Relaxed structures from a DFT study of Ag on Sc's site in ScAl7N8 (Cm)

They can include metastable forms and reference structures, such as a clean host or a free molecule. Learned potentials proposed many of the starting structures, and made any amorphous part.

A periodic cell (AgAl28N32Sc3, charge -2), relaxed in r2SCAN:
64
Lattice="-5.0116 6.3218 5.4805 5.0116 6.3218 -5.4805 -5.0257 6.3218 -5.484" pbc="T T T"
Al 0.011 11.057 -8.241
N -0.639 9.476 -7.409
Al -2.518 9.483 -7.325
Al -2.439 12.643 -7.302
N -0.528 12.643 -7.285
Al -0.088 6.321 -5.457
N 1.874 6.322 -5.466
Al -5.001 9.429 -5.451
N -3.039 9.487 -5.466
Sc -0.001 9.48 -5.482
N 2.059 9.482 -5.493
Sc -5.018 12.644 -5.488
N -2.942 12.643 -5.471
N -3.04 15.799 -5.465
Al -5.002 15.858 -5.451
Al 2.556 7.88 -4.554
N -0.572 7.843 -4.463
Al -2.471 7.883 -4.541
N -5.603 10.976 -4.518
Al -2.461 11.072 -4.527
N -0.58 11.143 -4.496
Al -2.461 14.213 -4.527
N -5.603 14.312 -4.518
N -5.665 8.067 -4.437
N -5.662 17.221 -4.439
Al -5.001 7.907 -2.76
Al -4.997 11.034 -2.752
Al -4.996 14.252 -2.753
N -3.084 4.727 -2.722
Al 0.032 4.753 -2.72
N 1.93 4.763 -2.709
N -3.084 7.916 -2.722
Al 0.032 7.89 -2.721
N 1.93 7.88 -2.708
N -3.098 11.034 -2.73
Al 0.018 11.105 -2.699
N -3.098 14.253 -2.73
N -0.715 12.643 -2.06
N -0.637 6.322 -1.934
N -5.651 9.489 -1.927
N -5.527 12.643 -1.881
Al -2.441 3.16 -1.828
N -0.527 3.162 -1.822
Al -2.52 6.321 -1.848
Al -7.53 9.482 -1.844
Al -2.442 9.483 -1.829
N -0.528 9.481 -1.822
Al -7.456 12.643 -1.838
Al -2.528 12.644 -1.814
Ag -9.852 12.648 -0.055
Al -4.989 6.321 0.041
N -3.032 6.321 0.016
Sc -5.013 9.485 0
N -2.952 9.483 -0.012
N -7.647 12.642 -0.013
Al -2.458 4.715 0.937
Al -2.458 7.928 0.937
Al -7.482 11.08 0.94
Al -2.454 11.085 0.926
N -5.592 7.821 0.984
N -5.584 11.121 1.018
N -3.074 4.749 2.743
N -3.074 7.893 2.743
Al -4.993 7.858 2.782

A periodic cell (AgAl28N32Sc3, atomic moments summing to 1.5 μB), relaxed in r2SCAN:
64
Lattice="-5.0116 6.3218 5.4805 5.0116 6.3218 -5.4805 -5.0257 6.3218 -5.484" pbc="T T T"
Al 0.034 11.074 -8.195
N -0.638 9.494 -7.435
Al -2.521 9.485 -7.33
Al -2.449 12.644 -7.301
N -0.532 12.648 -7.281
Al 0.007 6.322 -5.462
N 1.95 6.325 -5.473
Al -4.982 9.462 -5.461
N -3.037 9.479 -5.47
Sc -0.007 9.464 -5.498
N 2.069 9.468 -5.483
Sc -5.028 12.646 -5.477
N -2.956 12.64 -5.477
Al -4.978 15.829 -5.481
N -3.037 15.805 -5.467
N -0.603 7.805 -4.49
Al -2.486 7.9 -4.522
Al 2.55 7.896 -4.531
N -5.602 10.959 -4.501
Al -2.464 11.073 -4.537
N -0.579 11.127 -4.516
Al -2.469 14.207 -4.535
N -5.603 14.341 -4.508
N -5.615 17.273 -4.454
N -5.618 8.042 -4.411
N -3.077 4.728 -2.715
Al 0.024 4.759 -2.726
N 1.932 4.76 -2.724
Al -4.98 7.914 -2.698
N -3.077 7.915 -2.71
Al 0.023 7.876 -2.732
N 1.929 7.883 -2.719
Al -4.993 11.037 -2.736
N -3.088 11.043 -2.729
Al 0.039 11.061 -2.749
N -3.086 14.238 -2.726
Al -4.991 14.251 -2.746
N -0.651 12.616 -2.062
N -0.625 6.318 -1.926
N -5.645 9.489 -1.919
Al -7.467 12.639 -1.859
Al -2.436 3.153 -1.825
N -0.52 3.153 -1.824
Al -2.505 6.321 -1.834
Al -7.526 9.478 -1.846
Al -2.438 9.488 -1.824
N -0.523 9.477 -1.831
N -5.547 12.648 -1.84
Al -2.512 12.637 -1.844
Al -4.981 6.315 0.04
N -3.023 6.321 0.023
Sc -5.02 9.49 0.009
N -2.943 9.498 0.001
N -7.872 12.643 -0.012
Al -2.459 4.714 0.938
Al -2.46 7.928 0.939
Al -2.473 11.077 0.939
N -5.597 7.814 0.984
Al -7.495 11.064 0.954
N -5.611 11.159 0.994
N -3.067 4.744 2.746
Al -4.975 7.878 2.748
N -3.069 7.892 2.748
Ag -5.003 6.365 5.416

A periodic cell (AgAl28N32Sc3, charge +2), relaxed in r2SCAN:
64
Lattice="-5.0116 6.3218 5.4805 5.0116 6.3218 -5.4805 -5.0257 6.3218 -5.484" pbc="T T T"
Al 0.035 11.082 -8.147
N -0.644 9.499 -7.429
Al -2.531 9.493 -7.332
Al -2.476 12.644 -7.29
N -0.552 12.644 -7.258
Al -2.53 15.795 -7.332
Al 0.01 6.322 -5.471
N 1.972 6.322 -5.474
Al -4.974 9.463 -5.485
N -3.043 9.48 -5.471
Sc -0.043 9.476 -5.485
N 2.049 9.455 -5.476
N -2.985 12.643 -5.472
Al -4.973 15.825 -5.486
N -3.042 15.808 -5.471
N -0.637 7.794 -4.501
Al -2.516 7.913 -4.52
Al 2.502 7.897 -4.514
N -5.612 10.922 -4.501
Al -2.492 11.082 -4.536
N -0.6 11.152 -4.484
Al -2.491 14.204 -4.536
N -5.612 14.367 -4.501
N -5.619 7.974 -4.417
N -5.619 17.315 -4.418
Al 0.064 11.034 -2.757
N -3.086 4.733 -2.711
Al -0.003 4.769 -2.727
N 1.906 4.762 -2.719
Al -4.976 7.885 -2.667
N -3.086 7.911 -2.711
Al -0.003 7.874 -2.727
N 1.906 7.883 -2.719
Al -5.001 11.03 -2.74
N -3.09 11.053 -2.722
N -3.09 14.235 -2.722
Al -5 14.258 -2.74
N -0.604 12.644 -2.054
N -0.634 6.322 -1.917
N -5.656 9.467 -1.947
Al -7.476 12.644 -1.899
Al -2.547 12.644 -1.854
Al -2.452 3.154 -1.822
N -0.535 3.153 -1.825
Al -2.509 6.322 -1.826
Al -2.452 9.49 -1.822
N -0.535 9.492 -1.825
N -5.561 12.644 -1.835
N -8.003 12.644 -0.058
Ag -0.102 12.646 -0.091
Al -4.978 6.322 0.048
N -3.024 6.322 0.029
Sc -0.027 6.323 0.017
Sc -5.055 9.49 -0.004
N -2.962 9.512 0.005
Al -2.47 4.707 0.933
Al -2.469 7.937 0.933
N -5.612 7.814 0.996
Al -7.528 11.054 0.96
Al -2.51 11.07 0.966
N -5.649 11.173 0.98
N -3.066 4.74 2.741
Al -4.949 7.932 2.723
N -3.066 7.904 2.741

A periodic cell (AgAl28N32Sc3, charge +2, atomic moments summing to 1.5 μB), relaxed in r2SCAN:
64
Lattice="-5.0116 6.3218 5.4805 5.0116 6.3218 -5.4805 -5.0257 6.3218 -5.484" pbc="T T T"
Al 0.05 11.065 -8.172
N -0.633 9.5 -7.434
Al -2.514 9.493 -7.335
Al -2.454 12.643 -7.303
N -0.53 12.643 -7.297
Al -2.514 15.794 -7.335
Ag -5.013 6.323 -5.479
N -2.93 6.323 -5.468
Al 0.03 6.322 -5.461
N 1.985 6.321 -5.47
Al -4.956 9.519 -5.498
N -3.025 9.491 -5.473
Sc -0.03 9.49 -5.486
N 2.058 9.471 -5.479
N -2.967 12.643 -5.485
Al -4.956 15.769 -5.497
N -3.024 15.796 -5.473
N -0.607 7.801 -4.506
Al -2.48 7.938 -4.508
Al 2.51 7.907 -4.545
N -5.594 8.056 -4.469
N -5.609 10.951 -4.495
Al -2.476 11.091 -4.536
N -0.59 11.163 -4.476
Al -2.475 14.195 -4.536
N -5.609 14.337 -4.495
N -5.597 17.23 -4.468
N -3.072 4.728 -2.715
Al 0.023 4.77 -2.739
N 1.94 4.759 -2.738
Al -4.96 7.898 -2.691
N -3.072 7.915 -2.715
Al 0.023 7.873 -2.739
N 1.94 7.883 -2.738
Al -4.991 11.034 -2.738
Al 0.058 11.032 -2.739
N -3.081 11.052 -2.722
N -3.081 14.235 -2.722
Al -4.991 14.253 -2.739
N -5.645 9.464 -1.955
N -0.638 12.643 -2.013
N -0.617 6.321 -1.937
Al -7.462 12.643 -1.881
Al -2.442 3.157 -1.821
N -0.52 3.17 -1.829
Al -2.498 6.321 -1.832
Al -2.442 9.486 -1.821
N -0.52 9.473 -1.828
N -5.551 12.643 -1.821
Al -2.556 12.643 -1.842
Al -4.973 6.321 0.038
N -3.023 6.321 0.02
Sc -0.013 6.322 0.005
Sc -5.042 9.476 -0.006
N -2.956 9.493 0.001
Al -2.466 4.722 0.939
Al -2.467 7.922 0.939
Al -2.502 11.057 0.935
N -5.601 7.802 1.004
Al -7.492 11.028 0.972
N -5.62 11.165 0.975
Al -4.954 7.932 2.741
N -3.066 4.748 2.759
N -3.066 7.894 2.759

A periodic cell (AgAl28N32Sc3, charge +4), relaxed in r2SCAN:
64
Lattice="-5.0116 6.3218 5.4805 5.0116 6.3218 -5.4805 -5.0257 6.3218 -5.484" pbc="T T T"
Al 0.018 11.061 -8.186
N -0.636 9.505 -7.424
Al -2.468 9.514 -7.339
Al -2.455 12.644 -7.252
Al -2.521 15.771 -7.294
N -0.522 12.614 -7.21
Al -4.795 9.705 -5.648
N -2.464 6.392 -5.464
Sc -0.049 9.623 -5.518
Al -0.262 6.295 -5.396
N 1.754 6.266 -5.424
N 2.033 9.432 -5.44
N -2.955 9.497 -5.44
Sc -5.045 12.676 -5.413
N -2.972 12.659 -5.431
N -3.019 15.832 -5.439
Al -4.976 15.894 -5.413
Ag -4.498 6.28 -4.97
Al 1.809 7.85 -4.502
Al -2.309 7.978 -4.474
N -5.603 10.866 -4.538
Al -2.447 11.149 -4.468
Al -2.482 14.221 -4.5
N -5.615 14.387 -4.518
N -0.364 7.921 -4.411
N -0.582 11.221 -4.395
N -5.685 17.342 -4.434
Al -5.004 10.91 -2.809
Al -5.006 14.344 -2.796
N -3.085 4.716 -2.686
Al 0.058 4.835 -2.701
N 1.937 4.772 -2.671
N -3.026 7.909 -2.712
N 1.91 7.874 -2.652
Al 0.117 10.949 -2.746
N -3.111 11.024 -2.705
N -3.109 14.25 -2.704
Al 0.009 7.915 -2.56
Al -4.849 7.831 -2.434
N -5.658 9.384 -2.009
N -0.705 12.653 -1.956
N -0.628 6.339 -1.868
N -5.387 12.616 -1.908
Al -7.357 12.658 -1.863
Al -2.46 3.132 -1.781
N -0.519 3.207 -1.825
Al -2.486 6.277 -1.792
Al -2.434 9.532 -1.76
N -0.531 9.543 -1.752
Al -3.286 12.637 -1.786
N -0.679 13.25 -0.945
Sc -5.042 9.514 -0.023
N -2.991 9.491 0.026
Al -4.94 6.34 0.116
N -3.003 6.304 0.059
Al -2.458 4.679 0.948
Al -2.449 7.938 0.925
N -5.59 7.84 1.022
Al -7.419 11.018 1.019
Al -2.529 11.097 0.963
N -5.577 11.092 1.068
Al -4.836 8.174 2.622
N -3.038 4.77 2.802
N -3.03 7.894 2.777

A periodic cell (AgAl28N32Sc3, charge +4), relaxed in r2SCAN:
64
Lattice="-5.0116 6.3218 5.4805 5.0116 6.3218 -5.4805 -5.0257 6.3218 -5.484" pbc="T T T"
Al 0.03 11.073 -8.198
N -0.632 9.516 -7.435
Al -2.462 9.518 -7.337
Al -2.506 15.765 -7.289
Al -2.447 12.638 -7.247
N -0.517 12.614 -7.206
Al -4.778 9.699 -5.628
N -2.542 6.389 -5.458
Sc -0.045 9.604 -5.526
Al -0.253 6.293 -5.392
N 1.758 6.26 -5.419
N 2.044 9.434 -5.442
N -2.934 9.507 -5.438
Sc -5.035 12.682 -5.411
N -2.963 12.66 -5.427
N -3.015 15.83 -5.439
Al -4.967 15.909 -5.42
Ag -4.626 6.481 -4.944
Al 1.84 7.854 -4.5
Al -2.316 7.965 -4.477
N -5.591 10.874 -4.535
Al -2.437 11.15 -4.461
Al -2.482 14.224 -4.494
N -5.611 14.399 -4.521
N -5.665 17.378 -4.452
N -0.376 7.908 -4.419
N -0.568 11.204 -4.405
Al -5.004 10.913 -2.801
Al 0.16 10.908 -2.773
Al -5.013 14.349 -2.795
N -3.078 4.718 -2.68
Al 0.055 4.83 -2.706
N 1.936 4.77 -2.675
N -3.012 7.913 -2.703
N -3.108 11.033 -2.697
N -3.116 14.253 -2.7
Al 0.013 7.903 -2.574
N 1.92 7.869 -2.65
Al -4.843 7.828 -2.452
N -5.644 9.382 -2.001
N -0.594 12.581 -1.961
N -0.619 6.333 -1.862
N -5.394 12.619 -1.892
Al -2.452 3.137 -1.785
N -0.507 3.19 -1.809
Al -2.478 6.278 -1.789
Al -2.428 9.532 -1.76
N -0.522 9.531 -1.758
Al -3.305 12.643 -1.784
Al -7.369 12.651 -1.846
N -0.931 13.167 -1.018
Sc -5.051 9.509 -0.011
N -2.992 9.493 0.028
Al -4.935 6.335 0.116
N -2.997 6.308 0.061
Al -2.443 4.682 0.943
Al -2.444 7.938 0.924
N -5.589 7.829 1.041
Al -7.458 11.047 1.008
Al -2.511 11.086 0.967
N -5.602 11.1 1.064
Al -4.822 8.167 2.632
N -3.005 4.753 2.792
N -3.021 7.891 2.782

A periodic cell (AgAl28N32Sc3, charge +4, atomic moments summing to 1.5 μB), relaxed in r2SCAN:
64
Lattice="-5.0116 6.3218 5.4805 5.0116 6.3218 -5.4805 -5.0257 6.3218 -5.484" pbc="T T T"
Al 0.047 11.091 -8.217
N -0.63 9.524 -7.495
Al -2.479 9.496 -7.394
Al -2.474 12.642 -7.29
N -0.529 12.633 -7.27
Al -2.523 15.783 -7.339
Sc -0.113 9.618 -5.551
Al -4.752 9.668 -5.642
N -2.963 6.408 -5.459
N 1.984 9.446 -5.476
N -2.874 9.538 -5.479
N -2.988 12.662 -5.476
Al -4.976 15.832 -5.472
N -3.032 15.828 -5.477
Ag 4.131 6.566 -5.352
Sc -5.064 12.648 -5.427
N -4.05 7.072 -5.178
N -0.4 7.831 -4.495
Al 1.786 7.902 -4.517
N -5.59 10.835 -4.531
Al -2.443 11.16 -4.504
Al -2.493 14.217 -4.536
N -5.626 14.362 -4.515
N -5.68 17.276 -4.46
Al -2.325 8.043 -4.433
N -0.58 11.212 -4.421
Al -4.997 10.98 -2.765
Al -5.001 14.27 -2.767
N -3.081 4.73 -2.699
Al 0.001 4.792 -2.739
N 1.895 4.76 -2.711
N -2.998 7.924 -2.688
N 1.888 7.876 -2.685
N -3.112 11.036 -2.734
Al 0.052 11.069 -2.678
N -3.113 14.251 -2.737
Al -0.019 7.894 -2.598
Al -4.825 7.863 -2.444
N -5.645 9.401 -1.994
Al -7.454 12.646 -1.971
N -0.705 12.665 -1.994
N -0.625 6.314 -1.889
N -5.568 12.622 -1.861
Al -2.621 12.644 -1.924
Al -2.459 3.132 -1.803
N -0.522 3.161 -1.815
Al -2.475 6.285 -1.794
Al -2.438 9.535 -1.774
N -0.542 9.51 -1.792
N -3.01 6.299 0.042
Sc -5.109 9.502 0.013
N -3.039 9.469 0.004
Al -5.059 12.592 -0.045
N -3.085 12.604 -0.001
Al -4.952 6.341 0.1
Al -2.466 4.665 0.938
Al -2.481 7.924 0.93
N -5.614 7.825 1.018
Al -7.516 11.003 1.012
Al -2.566 10.974 0.981
N -5.669 11.201 0.984
N -3.063 4.737 2.763
Al -4.968 7.915 2.76
N -3.078 7.899 2.756

A periodic cell (AgAl28N32Sc3, charge -4), relaxed in r2SCAN:
64
Lattice="-5.0116 6.3218 5.4805 5.0116 6.3218 -5.4805 -5.0257 6.3218 -5.484" pbc="T T T"
Al -0.003 11.001 -8.295
N -0.637 9.469 -7.352
N -0.525 12.627 -7.354
Al -2.513 9.481 -7.309
Al -2.437 12.659 -7.332
N -2.646 6.366 -5.479
Al -5.002 9.479 -5.461
N -3.031 9.485 -5.456
N 2.075 9.49 -5.514
N -2.866 12.607 -5.497
Al -0.016 12.641 -5.49
N -2.861 15.873 -5.474
Al -0.047 6.348 -5.405
Sc 0.017 9.468 -5.422
Al 2.598 7.88 -4.594
Al -2.485 14.22 -4.593
Al -2.423 7.9 -4.51
N -5.623 8.063 -4.51
N -5.6 11.007 -4.547
Al -2.458 11.073 -4.539
N -0.577 11.161 -4.521
N -5.646 17.025 -4.495
N -0.528 7.848 -4.368
N -5.765 14.245 -4.363
Al -5.012 7.911 -2.813
N 2.013 7.887 -2.786
Al -5.014 11.069 -2.794
N -3.132 11.068 -2.76
N -3.117 14.259 -2.762
N -3.108 4.718 -2.745
Al 0.039 4.752 -2.725
N 1.948 4.751 -2.723
N -3.106 7.919 -2.729
Al -0.006 11.155 -2.725
Al -5.028 14.237 -2.712
Al 0.088 7.922 -2.478
N -0.721 12.684 -2.056
N -0.715 6.244 -1.972
N -5.635 9.498 -1.995
Al -2.452 3.169 -1.853
Al -2.552 6.311 -1.86
Al -7.516 9.479 -1.871
N -0.645 9.621 -1.919
N -0.538 3.165 -1.841
Al -2.497 9.513 -1.847
N -5.528 12.635 -1.822
Al -2.531 12.649 -1.845
Al -7.457 12.656 -1.816
Sc 0.043 6.501 -0.087
Al 0.069 9.264 -0.101
N -3.091 6.316 -0.007
Sc -5.119 9.503 -0.031
N -3.042 9.462 -0.034
Ag -9.873 12.508 -0.005
N -3.095 12.632 -0.006
Al -2.438 4.743 0.912
Al -2.431 11.023 0.889
Al -7.448 11.127 0.941
N -5.595 7.813 0.966
Al -2.549 7.913 0.952
N -5.55 11.152 1.024
N -3.075 4.771 2.732
Al -5.019 7.878 2.765
N -3.122 7.899 2.781

A periodic cell (AgAl28N32Sc3, charge -3, atomic moments summing to 0.5 μB), relaxed in r2SCAN:
64
Lattice="-5.0116 6.3218 5.4805 5.0116 6.3218 -5.4805 -5.0257 6.3218 -5.484" pbc="T T T"
Al -0.006 11.027 -8.272
N -0.642 9.472 -7.38
Al -2.519 9.482 -7.318
N -0.529 12.637 -7.327
Al -2.444 12.656 -7.316
N -2.63 6.34 -5.487
Al -5.005 9.467 -5.458
N -3.036 9.481 -5.463
Sc 0.009 9.47 -5.452
N 2.067 9.492 -5.508
N -2.891 12.625 -5.482
Al -4.986 15.723 -5.508
N -2.986 15.824 -5.476
Al -0.075 6.333 -5.432
Al 2.576 7.885 -4.581
Al -2.467 14.211 -4.559
Al -2.441 7.89 -4.528
N -5.645 8.073 -4.48
N -5.596 11.008 -4.543
Al -2.464 11.073 -4.539
N -0.58 11.148 -4.514
N -5.659 17.128 -4.474
N -0.545 7.845 -4.406
N -5.688 14.301 -4.435
Al -5.011 7.914 -2.793
N 1.975 7.889 -2.757
Al -5.003 11.058 -2.786
N -3.107 4.716 -2.743
Al 0.028 4.742 -2.734
N 1.933 4.758 -2.718
N -3.1 7.919 -2.731
N -3.112 11.045 -2.747
Al 0.005 11.125 -2.719
Al -5.011 14.245 -2.732
N -3.106 14.255 -2.749
Al 0.062 7.886 -2.596
N -0.721 12.66 -2.068
N -0.703 6.265 -1.987
N -5.649 9.5 -1.967
Al -2.55 6.311 -1.864
Al -7.526 9.482 -1.864
N -0.58 9.545 -1.865
N -5.526 12.641 -1.856
Al -2.45 3.164 -1.845
N -0.536 3.157 -1.836
Al -2.466 9.495 -1.841
Al -7.452 12.649 -1.829
Al -2.531 12.643 -1.835
Sc 0.028 6.448 -0.083
Al -5.012 6.318 0.01
N -3.064 6.323 0
Sc -5.051 9.488 -0.03
N -2.995 9.473 -0.026
Ag -9.855 12.582 -0.045
N -3.116 12.638 0
Al -2.443 4.734 0.919
Al -2.504 7.923 0.943
Al -7.473 11.093 0.932
Al -2.446 11.057 0.906
N -5.592 7.819 0.967
N -5.574 11.121 1.006
N -3.075 4.763 2.734
Al -5.007 7.866 2.766
N -3.098 7.894 2.76

A periodic cell (AgAl28N32Sc3, charge -1, atomic moments summing to 0.8 μB), relaxed in r2SCAN:
64
Lattice="-5.0116 6.3218 5.4805 5.0116 6.3218 -5.4805 -5.0257 6.3218 -5.484" pbc="T T T"
Al 0.018 11.079 -8.224
N -0.637 9.495 -7.433
Al -2.52 9.486 -7.327
Al -2.444 12.648 -7.296
N -0.528 12.652 -7.279
N -2.675 6.338 -5.497
Al -0.067 6.331 -5.463
N 1.888 6.329 -5.471
Al -4.99 9.438 -5.455
N -3.035 9.482 -5.466
Sc 0.002 9.486 -5.495
N 2.07 9.48 -5.486
Sc -5.03 12.649 -5.477
N -2.956 12.648 -5.471
N -3.038 15.818 -5.463
Al -4.993 15.857 -5.469
N -0.561 7.847 -4.469
Al -2.451 7.895 -4.532
Al 2.536 7.881 -4.544
N -5.6 10.957 -4.511
Al -2.464 11.076 -4.53
N -0.58 11.143 -4.503
Al -2.468 14.217 -4.528
N -5.602 14.345 -4.515
N -5.678 17.278 -4.457
N -5.653 8.025 -4.433
Al -4.985 14.259 -2.752
N -3.082 4.735 -2.725
Al 0.033 4.756 -2.715
N 1.929 4.766 -2.706
Al -4.988 7.912 -2.731
N -3.077 7.919 -2.72
Al 0.036 7.891 -2.72
N 1.934 7.886 -2.706
Al -4.987 11.039 -2.747
N -3.09 11.039 -2.73
Al 0.026 11.093 -2.721
N -3.087 14.252 -2.726
N -0.687 12.626 -2.023
N -0.629 6.324 -1.927
N -5.648 9.49 -1.933
N -5.522 12.651 -1.88
Al -2.437 3.162 -1.828
N -0.523 3.156 -1.818
Al -2.511 6.327 -1.842
Al -7.529 9.488 -1.846
Al -2.439 9.489 -1.826
N -0.525 9.486 -1.823
Al -7.444 12.648 -1.846
Al -2.522 12.641 -1.819
Al -4.981 6.322 0.044
N -3.022 6.325 0.021
Sc -5.022 9.48 0.001
N -2.957 9.49 -0.007
Ag -9.873 12.639 -0.023
Al -2.457 4.717 0.941
Al -2.461 7.935 0.941
Al -7.465 11.09 0.943
Al -2.504 11.091 0.931
N -5.596 7.815 0.994
N -5.576 11.134 1.012
N -3.071 4.754 2.746
N -3.073 7.895 2.747
Al -4.988 7.86 2.775

A periodic cell (AgAl28N32Sc3, charge +1, atomic moments summing to 2.3 μB), relaxed in r2SCAN:
64
Lattice="-5.0116 6.3218 5.4805 5.0116 6.3218 -5.4805 -5.0257 6.3218 -5.484" pbc="T T T"
Al 0.044 11.066 -8.189
N -0.635 9.497 -7.436
Al -2.516 9.491 -7.331
Al -2.45 12.643 -7.304
N -0.528 12.643 -7.294
Al -2.515 15.796 -7.331
N -2.852 6.322 -5.479
Al 0.018 6.322 -5.46
N 1.96 6.322 -5.469
Al -4.967 9.5 -5.487
N -3.03 9.485 -5.47
Sc -0.023 9.492 -5.488
N 2.051 9.479 -5.483
N -2.964 12.643 -5.482
Al -4.967 15.787 -5.486
N -3.03 15.801 -5.471
N -0.588 7.812 -4.499
Al -2.463 7.92 -4.52
Al 2.511 7.904 -4.547
N -5.627 8.05 -4.465
N -5.609 10.953 -4.497
Al -2.477 11.085 -4.533
N -0.592 11.163 -4.476
Al -2.477 14.202 -4.534
N -5.609 14.334 -4.498
N -5.628 17.237 -4.465
N -3.074 4.73 -2.723
Al 0.031 4.766 -2.735
N 1.938 4.759 -2.729
Al -4.968 7.899 -2.708
N -3.074 7.913 -2.722
Al 0.031 7.877 -2.735
N 1.938 7.884 -2.729
Al -4.99 11.036 -2.74
N -3.085 11.046 -2.724
Al 0.05 11.046 -2.73
N -3.085 14.24 -2.724
Al -4.99 14.251 -2.74
N -5.646 9.468 -1.955
N -0.657 12.643 -2.008
N -0.62 6.321 -1.936
Al -7.449 12.643 -1.863
Al -2.442 3.158 -1.823
N -0.523 3.166 -1.826
Al -2.499 6.321 -1.837
Al -2.442 9.485 -1.823
N -0.522 9.476 -1.826
N -5.541 12.643 -1.833
Al -2.56 12.643 -1.835
Al -4.977 6.321 0.038
N -3.026 6.321 0.018
Sc -0.012 6.321 0.004
Sc -5.035 9.472 -0.007
N -2.96 9.486 -0.002
Ag -9.997 12.643 -0.016
Al -2.466 4.72 0.94
Al -2.467 7.923 0.939
Al -2.501 11.061 0.933
N -5.604 7.802 1.005
Al -7.474 11.045 0.96
N -5.6 11.153 0.982
N -3.068 4.751 2.758
Al -4.962 7.919 2.75
N -3.068 7.891 2.758

A periodic cell (AgAl28N32Sc3, charge +3, atomic moments summing to 0.7 μB), relaxed in r2SCAN:
64
Lattice="-5.0116 6.3218 5.4805 5.0116 6.3218 -5.4805 -5.0257 6.3218 -5.484" pbc="T T T"
Al 0.029 11.061 -8.212
N -0.627 9.49 -7.456
Al -2.476 9.49 -7.382
Al -2.468 12.637 -7.288
N -0.528 12.618 -7.26
Al -2.531 15.787 -7.338
Al -4.756 9.617 -5.643
N 1.997 9.438 -5.47
N -2.873 9.54 -5.472
Sc -0.104 9.613 -5.53
N -2.986 12.667 -5.473
N -3.041 15.842 -5.479
N -2.955 6.441 -5.449
Ag 4.166 6.512 -5.393
Sc -5.06 12.638 -5.429
Al -4.995 15.855 -5.445
N -4.086 7.107 -5.179
N -0.39 7.827 -4.489
Al 1.814 7.883 -4.522
N -5.586 10.818 -4.538
Al -2.441 11.159 -4.506
Al -2.49 14.233 -4.546
N -5.626 14.347 -4.512
Al -2.326 8.023 -4.444
N -0.578 11.218 -4.419
N -5.68 17.277 -4.423
Al -4.996 10.976 -2.771
Al -5.006 14.26 -2.76
N -3.087 4.73 -2.692
Al -0.002 4.792 -2.741
N 1.893 4.757 -2.701
N -2.995 7.924 -2.685
N 1.894 7.873 -2.685
N -3.111 11.038 -2.736
Al 0.037 11.106 -2.667
N -3.118 14.258 -2.746
Al -0.015 7.904 -2.599
Al -4.83 7.84 -2.473
N -5.648 9.387 -2.013
N -0.712 12.702 -2.016
N -0.624 6.321 -1.889
N -5.575 12.609 -1.86
Al -7.47 12.658 -1.94
Al -2.591 12.656 -1.936
Al -2.459 3.133 -1.806
N -0.525 3.171 -1.828
Al -2.477 6.286 -1.793
Al -2.436 9.534 -1.773
N -0.54 9.522 -1.786
N -3.01 6.293 0.044
Sc -5.098 9.523 -0.005
N -3.028 9.471 0.008
Al -5.049 12.59 -0.045
N -3.084 12.59 -0.01
Al -4.961 6.347 0.094
Al -2.465 4.663 0.945
Al -2.481 7.92 0.933
N -5.611 7.854 0.977
Al -7.538 11.036 1.004
Al -2.531 10.972 0.998
N -5.68 11.209 0.984
Al -4.991 7.912 2.737
N -3.067 4.746 2.768
N -3.088 7.903 2.753

A periodic cell (AgAl28N32Sc3, charge +2, atomic moments summing to 1.5 μB), relaxed in r2SCAN:
64
Lattice="-5.0116 6.3218 5.4805 5.0116 6.3218 -5.4805 -5.0257 6.3218 -5.484" pbc="T T T"
Al 0.061 11.109 -8.21
N -0.617 9.515 -7.511
Al -2.472 9.509 -7.411
Al -2.478 12.665 -7.295
N -0.54 12.692 -7.318
Al -4.778 9.462 -5.695
N -2.91 6.351 -5.475
N -2.924 9.495 -5.512
Sc -0.132 9.491 -5.517
N 1.926 9.498 -5.537
N -3.044 12.62 -5.472
Al -4.979 15.785 -5.471
Al 0.034 6.35 -5.45
N 2.005 6.384 -5.443
Ag -5.049 6.451 -5.411
N -3.055 15.809 -5.43
N -0.582 7.812 -4.46
Al -2.449 7.904 -4.5
Al 2.442 8.023 -4.524
Al -2.448 11.11 -4.515
N -0.573 11.18 -4.468
Al -2.511 14.197 -4.536
N -5.582 14.263 -4.528
N -5.606 17.277 -4.478
N -5.696 10.493 -4.377
N -5.712 8.648 -4.339
Al -4.967 14.25 -2.76
N -3.064 4.766 -2.722
Al 0.033 4.813 -2.75
N 1.936 4.785 -2.738
N -3.09 7.939 -2.711
Al 0.037 7.9 -2.689
N 1.941 7.922 -2.7
N -3.087 11.063 -2.714
Al 0.041 11.06 -2.697
N -3.077 14.243 -2.722
Al -4.98 8.02 -2.628
Al -4.975 10.993 -2.607
N -0.639 12.658 -1.964
N -0.523 3.182 -1.89
N -0.601 6.336 -1.862
Al -2.474 3.178 -1.839
Al -2.496 6.337 -1.833
Al -7.531 9.496 -1.777
N -5.648 9.509 -1.766
Al -2.432 9.5 -1.798
N -0.531 9.491 -1.809
Al -7.469 12.655 -1.849
N -5.546 12.651 -1.847
Al -2.534 12.672 -1.82
Al -4.965 6.328 0.03
N -2.981 6.298 0.04
N -2.929 9.502 0.025
Sc -0.094 6.178 0.081
Sc -5.009 9.488 0.126
Al -2.441 7.921 0.942
Al -2.468 11.099 0.937
Al -2.607 4.651 0.961
N -5.632 7.766 1.006
Al -7.497 11.074 0.954
N -5.618 11.213 0.994
Al -4.966 7.895 2.73
N -3.069 7.9 2.745
N -3.076 4.751 2.786
